Hexagonal KSr2AsI2 from first principles

KSr2AsI2 was modelled from RbSr2AsI2 (P-6m2; itself a randomly generated crystal) by replacing Rb by K.

Structure relaxed by PBEsol in the program VASP. Also run on that structure: G0W0@PBE (ABINIT) and the hybrid HSE06@PBE (GPAW). Relaxed separately: the machine-learned potential PET-OMAD-S.

Computing times, on virtual CPUs of a shared server
Method | k-points | One run
PBEsol (VASP) | 7×7×2 | not given
HSE06@PBE (GPAW) | 4×4×1 | 46 s on 2 CPUs
G0W0@PBE (ABINIT) | 3×3×1 | not given
PET-OMAD-S | n/a | under 1 s on 1 CPU
One run is the wall time to compute the 6-atom cell from scratch, at fixed geometry with those k-points, plus any analysis of its bands, orbitals and charges, which differs between methods.

The G0W0@PBE gap is rough, as its k-mesh is coarse. Spin-orbit coupling is left out of the properties listed below, though the crystal holds I. The formation energy's elemental references include the I2 molecule.

data_KSr2AsI2
_symmetry_space_group_name_H-M 'P-6m2'
_symmetry_Int_Tables_number 187
_cell_length_a 4.494
_cell_length_b 4.494
_cell_length_c 12.695
_cell_angle_alpha 90
_cell_angle_beta 90
_cell_angle_gamma 120
loop_
_atom_site_label
_atom_site_fract_x
_atom_site_fract_y
_atom_site_fract_z
As1 0.6667 0.3333 0
K1 0 0 0.5
Sr1 0 0 0.1336
I1 0.3333 0.6667 0.3195

K has 6 I at 3.46 Å.

Band gap (eV): PBEsol gives 0.97, G0W0@PBE gives 1.81, HSE06@PBE gives 1.69
Formation energy (eV/atom): PBEsol gives −1.460, PET-OMAD-S gives −1.443
Volume per atom (Å³): PBEsol gives 37.01, PET-OMAD-S gives 36.73
Bulk modulus (GPa): PBEsol gives 24, PET-OMAD-S gives 22
Harmonic-mean electron mass (m_e): PBEsol gives 0.219
Harmonic-mean hole mass (m_e): PBEsol gives 1.06
Shear modulus (GPa): PBEsol gives 13, PET-OMAD-S gives 12

In PBEsol the gap is nearly direct; the valence edge is mainly As p and Sr d.

At 0 K, PBEsol finds no imaginary vibration at the zone centre.